Relaxed structures: I-4 Ni3P(110) on P4/nmm ThOTe(001)

2 cells of Ni3P(110) on 3 of ThOTe(001), with [001] along [100]; the film is strained by −0.9% and −4.3% in the plane and +3.3% along its normal. The learned potential PET-MAD placed the film on the substrate, for up to three pairs of terminations. DFT then relaxed up to 6 Å on each side of the interface, with the rest of the substrate held and the rest of the film rigid, and the same atoms of each slab alone.

The interface (48 Ni, 18 O, 16 P, 18 Te and 18 Th atoms), relaxed in r2SCAN+rVV10:
118
Lattice="4.1307 0 0 0 12.3922 0 0 0 48" pbc="T T F"
Te 2.063 0 6.776
Te 2.063 4.131 6.776
Te 2.063 8.262 6.776
Th 4.127 2.065 8.327
Th 4.127 6.196 8.327
Th 4.127 10.326 8.327
O 0 -0.001 9.569
O 2.065 2.066 9.57
O 0 4.13 9.569
O 2.065 6.196 9.57
O 0 8.261 9.569
O 2.065 10.327 9.57
Th 2.063 0.001 10.837
Th 2.063 4.132 10.837
Th 2.063 8.262 10.837
Te 0 2.065 12.305
Te 0 6.196 12.305
Te 0 10.327 12.305
Te 2.065 0 14.433
Te 2.065 4.131 14.433
Te 2.065 8.261 14.433
Th 0 2.065 15.921
Th 0 6.196 15.921
Th 0 10.327 15.921
O 0 0 17.202
O 2.065 2.065 17.202
O 0 4.131 17.202
O 2.065 6.196 17.202
O 0 8.261 17.202
O 2.065 10.327 17.202
Th 2.065 0 18.483
Th 2.065 4.131 18.483
Th 2.065 8.261 18.483
Te 0 2.065 19.971
Te 0 6.196 19.971
Te 0 10.327 19.971
Te 2.065 0 22.099
Te 2.065 4.131 22.099
Te 2.065 8.261 22.099
Th 4.129 2.062 23.543
Th 4.122 6.219 23.568
Th 0.002 10.324 23.577
O 2.067 2.058 24.813
O 4.118 4.145 24.801
O 2.029 6.24 24.843
O 0.006 12.358 24.848
O 4.129 8.301 24.918
O 2.084 10.319 24.905
Th 2.05 4.146 26.049
Th 2.072 0.007 26.108
Th 2.06 8.278 26.174
Te 0.003 2.112 27.516
Te 4.049 6.132 27.605
Te 0.086 10.45 27.788
Ni 1.137 11.914 29.942
Ni 0.127 1.972 29.983
Ni 3.221 5.782 29.971
Ni 2.236 8.143 30.094
Ni 0.097 9.692 30.228
P 2.217 1.307 30.349
Ni 2.137 3.502 30.376
P 0.194 7.526 30.472
P 0.081 4.038 30.829
P 2.159 10.216 30.852
Ni 1.248 5.813 31.315
Ni 3.271 12.038 31.268
Ni 1.135 1.004 32.241
Ni 3.255 2.267 32.201
Ni 1.161 8.518 32.232
Ni 3.203 7.187 32.331
Ni 3.218 4.861 32.65
Ni 1.151 11.088 32.652
Ni 1.165 3.596 32.785
Ni 3.24 9.825 32.758
Ni 3.267 0.057 33.639
Ni 1.203 6.243 33.673
P 2.103 1.89 33.993
P 0.058 8.083 34.03
Ni 0.031 2.321 34.648
P 0.185 4.571 34.562
Ni 2.123 8.538 34.645
P 2.261 10.782 34.56
Ni 1.134 0.17 35.022
Ni 2.25 3.966 35.02
Ni 3.2 6.362 35.038
Ni 0.193 10.162 35.002
Ni 2.255 1.952 36.37
Ni 1.128 5.729 36.4
Ni 0.19 8.148 36.37
Ni 3.193 11.925 36.4
Ni 0.045 3.57 36.734
Ni 2.11 9.766 36.734
P 0.189 1.324 36.816
P 2.255 7.52 36.816
P 2.106 4.004 37.382
P 0.04 10.2 37.382
Ni 3.268 5.848 37.727
Ni 1.203 12.044 37.727
Ni 1.165 2.277 38.598
Ni 3.23 8.473 38.598
Ni 3.216 1.023 38.727
Ni 1.151 7.219 38.727
Ni 3.27 3.615 39.122
Ni 1.177 4.887 39.119
Ni 1.204 9.811 39.122
Ni 3.242 11.083 39.119
Ni 3.277 6.186 40.09
Ni 1.212 12.382 40.09
P 0.126 1.82 40.571
P 2.192 8.016 40.571
Ni 2.182 2.376 40.953
Ni 0.117 8.572 40.953
P 2.276 4.538 41.118
P 0.21 10.734 41.118
Ni 3.189 0.099 41.26
Ni 0.195 3.878 41.291
Ni 1.124 6.295 41.26
Ni 2.26 10.074 41.291

The strained slab of I-4 Ni3P(110) alone (48 Ni and 16 P atoms), relaxed in r2SCAN+rVV10:
64
Lattice="4.1307 0 0 0 12.3922 0 0 0 25.6" pbc="T T F"
Ni 0.177 2.035 7.183
Ni 3.169 5.806 7.197
Ni 2.243 8.231 7.183
Ni 1.104 12.003 7.197
P 2.264 1.361 7.32
P 0.198 7.557 7.319
Ni 2.179 3.517 7.535
Ni 0.113 9.713 7.535
P 0.125 4.097 7.87
P 2.19 10.293 7.871
Ni 1.203 5.916 8.372
Ni 3.268 12.111 8.372
Ni 1.163 1.032 9.333
Ni 3.229 7.229 9.333
Ni 3.256 2.288 9.352
Ni 1.191 8.484 9.352
Ni 3.211 4.891 9.727
Ni 1.146 11.087 9.727
Ni 1.161 3.617 9.863
Ni 3.226 9.813 9.863
Ni 3.27 0.054 10.743
Ni 1.205 6.25 10.742
P 2.1 1.885 11.099
P 0.035 8.081 11.099
P 0.181 4.581 11.637
P 2.247 10.777 11.637
Ni 0.038 2.332 11.751
Ni 2.103 8.528 11.751
Ni 1.133 0.17 12.127
Ni 2.248 3.974 12.104
Ni 3.198 6.367 12.127
Ni 0.183 10.171 12.104
Ni 2.247 1.962 13.461
Ni 1.12 5.739 13.492
Ni 0.182 8.158 13.461
Ni 3.186 11.935 13.492
Ni 0.037 3.58 13.825
Ni 2.103 9.776 13.825
P 0.182 1.334 13.908
P 2.247 7.53 13.908
P 2.098 4.014 14.473
P 0.033 10.21 14.473
Ni 3.261 5.858 14.819
Ni 1.195 12.054 14.819
Ni 1.157 2.287 15.689
Ni 3.222 8.483 15.689
Ni 3.209 1.033 15.819
Ni 1.144 7.229 15.819
Ni 3.262 3.625 16.214
Ni 1.169 4.897 16.211
Ni 1.197 9.821 16.214
Ni 3.235 11.093 16.211
Ni 1.204 0 17.181
Ni 3.27 6.196 17.181
P 0.119 1.83 17.663
P 2.184 8.026 17.663
Ni 2.174 2.386 18.045
Ni 0.109 8.582 18.045
P 2.268 4.548 18.21
P 0.203 10.745 18.21
Ni 3.182 0.109 18.352
Ni 0.187 3.888 18.382
Ni 1.116 6.305 18.352
Ni 2.252 10.084 18.382
